Relaxed structures: Fm-3m Ag(100) on R-3c GaF3(11-20)

9 cells of Ag(100) on 2 of GaF3(11-20), with [011] along [1-100]; the film is strained by +1.5% and −3.4% in the plane and +1.3% along its normal. The learned potential PET-MAD placed the film on the substrate, for up to three pairs of terminations. DFT then relaxed up to 6 Å on each side of the interface, with the rest of the substrate held and the rest of the film rigid, and the same atoms of each slab alone.

The interface (Ag54F96Ga32), relaxed in r2SCAN+rVV10:
182
Lattice="-4.4803 7.0631 0 -5.9298 -7.0631 0 0 0 46.08" pbc="T T F"
F -7.124 -0.737 6.965
F -1.919 -0.737 6.965
F -3.919 -2.847 7.091
F -3.194 4.216 7.091
F -7.596 1.771 7.795
F -2.391 1.771 7.795
Ga -3.019 -3.491 8.418
Ga -7.773 -0.026 8.397
Ga -2.568 -0.026 8.397
Ga -2.295 3.572 8.418
F -6.55 -3.912 9.142
F -9.434 0.397 9.138
F -4.229 0.397 9.138
F -5.825 3.151 9.142
F -7.974 -1.762 9.215
F -2.769 -1.762 9.215
F -4.016 -4.039 9.9
F -6.746 0.489 9.868
F -1.541 0.489 9.868
F -3.291 3.024 9.9
F -5.374 -1.769 10.127
F -4.649 5.294 10.127
Ga -5.597 -3.524 10.755
Ga -10.38 -0.011 10.757
Ga -5.175 -0.011 10.757
Ga -4.872 3.539 10.755
F -5.766 -5.298 11.37
F -5.041 1.766 11.37
F -7.181 -3.071 11.648
F -8.784 -0.455 11.635
F -3.579 -0.455 11.635
F -6.456 3.992 11.648
F -4.571 -3.073 12.292
F -6.204 -0.471 12.289
F -0.999 -0.471 12.289
F -3.847 3.99 12.292
F -7.626 1.767 12.544
F -2.421 1.767 12.544
Ga -2.965 -3.532 13.189
Ga -7.808 0 13.189
Ga -2.603 0 13.189
Ga -2.24 3.532 13.189
F -7.989 -1.766 13.847
F -2.784 -1.766 13.847
F -6.564 -4.012 14.068
F -9.414 0.481 14.068
F -4.209 0.481 14.068
F -5.839 3.051 14.068
F -3.961 -4.012 14.725
F -6.811 0.481 14.725
F -1.606 0.481 14.725
F -3.237 3.051 14.725
F -5.386 -1.766 14.946
F -4.662 5.297 14.946
Ga -5.567 -3.532 15.604
Ga -5.205 0 15.604
Ga 0 0 15.604
Ga -4.843 3.532 15.604
F -5.749 -5.297 16.261
F -5.024 1.766 16.261
F -7.174 -3.051 16.482
F -8.804 -0.481 16.482
F -3.599 -0.481 16.482
F -6.449 4.012 16.482
F -4.571 -3.051 17.14
F -6.201 -0.481 17.14
F -0.996 -0.481 17.14
F -3.846 4.012 17.14
F -7.626 1.766 17.361
F -2.421 1.766 17.361
Ga -2.965 -3.532 18.018
Ga -7.808 0 18.018
Ga -2.603 0 18.018
Ga -2.24 3.532 18.018
F -7.989 -1.766 18.676
F -2.784 -1.766 18.676
F -6.564 -4.012 18.897
F -9.414 0.481 18.897
F -4.209 0.481 18.897
F -5.839 3.051 18.897
F -3.961 -4.012 19.554
F -6.811 0.481 19.554
F -1.606 0.481 19.554
F -3.237 3.051 19.554
F -5.386 -1.766 19.776
F -4.662 5.297 19.776
Ga -5.567 -3.532 20.433
Ga -5.205 0 20.433
Ga 0 0 20.433
Ga -4.843 3.532 20.433
F -5.748 -5.297 21.081
F -5.024 1.766 21.084
F -7.169 -3.062 21.334
F -8.803 -0.48 21.32
F -3.606 -0.47 21.337
F -6.448 4.012 21.324
F -4.594 -3.068 21.989
F -6.178 -0.46 21.991
F -0.987 -0.457 21.985
F -3.859 3.985 21.988
F -7.629 1.768 22.235
F -2.423 1.766 22.273
Ga -2.993 -3.521 22.848
Ga -7.783 -0.007 22.845
Ga -2.585 -0.016 22.864
Ga -2.257 3.547 22.862
F -7.985 -1.758 23.509
F -2.789 -1.771 23.513
F -9.373 0.535 23.7
F -5.88 3.002 23.703
F -6.609 -4.044 23.753
F -4.165 0.507 23.759
F -4.659 5.299 24.364
F -3.918 -3.931 24.499
F -5.391 -1.764 24.5
F -6.865 0.409 24.499
F -1.653 0.38 24.512
F -3.186 3.148 24.509
Ga -5.596 -3.528 25.224
Ga -10.364 -0.038 25.16
Ga -5.193 0.001 25.222
Ga -4.882 3.574 25.158
F -5.741 -5.334 25.886
F -5.035 1.806 25.888
F -9.352 -0.78 26.405
F -5.881 4.325 26.406
F -6.537 -2.867 26.568
F -4.3 -0.671 26.594
Ag -6.462 -5.768 28.801
Ag -3.995 -4.213 28.811
Ag -7.998 -3.447 28.783
Ag -5.484 -1.845 28.812
Ag -9.449 -1.064 28.831
Ag -2.966 -0.244 28.789
Ag -6.978 0.52 28.812
Ag -4.51 2.076 28.802
Ag -6.02 4.424 28.833
Ag -5.981 -3.807 30.827
Ag -3.507 -2.235 30.828
Ag -7.468 -1.46 30.826
Ag -1.032 -0.672 30.831
Ag -4.993 0.113 30.825
Ag -8.967 0.898 30.843
Ag -2.521 1.686 30.828
Ag -6.489 2.469 30.843
Ag -4.012 4.04 30.829
Ag -6.472 -5.77 32.921
Ag -3.994 -4.202 32.925
Ag -7.959 -3.417 32.923
Ag -5.487 -1.847 32.925
Ag -9.456 -1.063 32.925
Ag -3.015 -0.277 32.923
Ag -6.981 0.506 32.925
Ag -4.503 2.076 32.919
Ag -5.999 4.431 32.925
Ag -5.978 -3.809 35.014
Ag -3.503 -2.24 35.014
Ag -7.471 -1.455 35.014
Ag -1.029 -0.67 35.014
Ag -4.997 0.115 35.014
Ag -8.965 0.899 35.014
Ag -2.522 1.684 35.014
Ag -6.49 2.469 35.014
Ag -4.016 4.038 35.014
Ag -6.471 -5.774 37.088
Ag -3.996 -4.205 37.088
Ag -7.964 -3.42 37.088
Ag -5.49 -1.851 37.088
Ag -9.458 -1.066 37.088
Ag -3.015 -0.281 37.088
Ag -6.983 0.504 37.088
Ag -4.509 2.073 37.088
Ag -6.002 4.428 37.088
Ag -5.982 -3.812 39.123
Ag -3.507 -2.242 39.123
Ag -7.475 -1.457 39.123
Ag -1.033 -0.673 39.123
Ag -5.001 0.112 39.123
Ag -8.969 0.897 39.123
Ag -2.526 1.682 39.123
Ag -6.494 2.466 39.123
Ag -4.02 4.036 39.123

The strained slab of Fm-3m Ag(100) alone (Ag54), relaxed in r2SCAN+rVV10:
54
Lattice="-4.4803 7.0631 0 -5.9298 -7.0631 0 0 0 24" pbc="T T F"
Ag -6.468 -5.779 6.836
Ag -3.993 -4.209 6.836
Ag -7.961 -3.424 6.836
Ag -5.487 -1.855 6.836
Ag -9.455 -1.07 6.836
Ag -3.012 -0.285 6.836
Ag -6.98 0.5 6.836
Ag -4.506 2.069 6.836
Ag -5.999 4.423 6.836
Ag -5.977 -3.817 8.862
Ag -3.502 -2.247 8.862
Ag -7.47 -1.462 8.862
Ag -1.028 -0.678 8.862
Ag -4.996 0.107 8.862
Ag -8.964 0.892 8.862
Ag -2.521 1.677 8.862
Ag -6.489 2.462 8.862
Ag -4.015 4.031 8.862
Ag -6.467 -5.779 10.948
Ag -3.992 -4.209 10.948
Ag -7.96 -3.424 10.948
Ag -5.486 -1.855 10.948
Ag -9.454 -1.07 10.948
Ag -3.011 -0.285 10.948
Ag -6.979 0.499 10.948
Ag -4.505 2.069 10.948
Ag -5.998 4.423 10.948
Ag -5.975 -3.817 13.035
Ag -3.501 -2.247 13.035
Ag -7.469 -1.462 13.035
Ag -1.026 -0.678 13.035
Ag -4.994 0.107 13.035
Ag -8.962 0.892 13.035
Ag -2.52 1.677 13.035
Ag -6.488 2.462 13.035
Ag -4.013 4.031 13.035
Ag -6.468 -5.782 15.109
Ag -3.994 -4.212 15.109
Ag -7.962 -3.427 15.109
Ag -5.487 -1.858 15.109
Ag -9.455 -1.073 15.109
Ag -3.013 -0.288 15.109
Ag -6.981 0.497 15.109
Ag -4.506 2.066 15.109
Ag -6 4.42 15.109
Ag -5.979 -3.819 17.145
Ag -3.505 -2.25 17.145
Ag -7.472 -1.465 17.145
Ag -1.03 -0.68 17.145
Ag -4.998 0.105 17.145
Ag -8.966 0.889 17.145
Ag -2.524 1.674 17.145
Ag -6.492 2.459 17.145
Ag -4.017 4.029 17.145
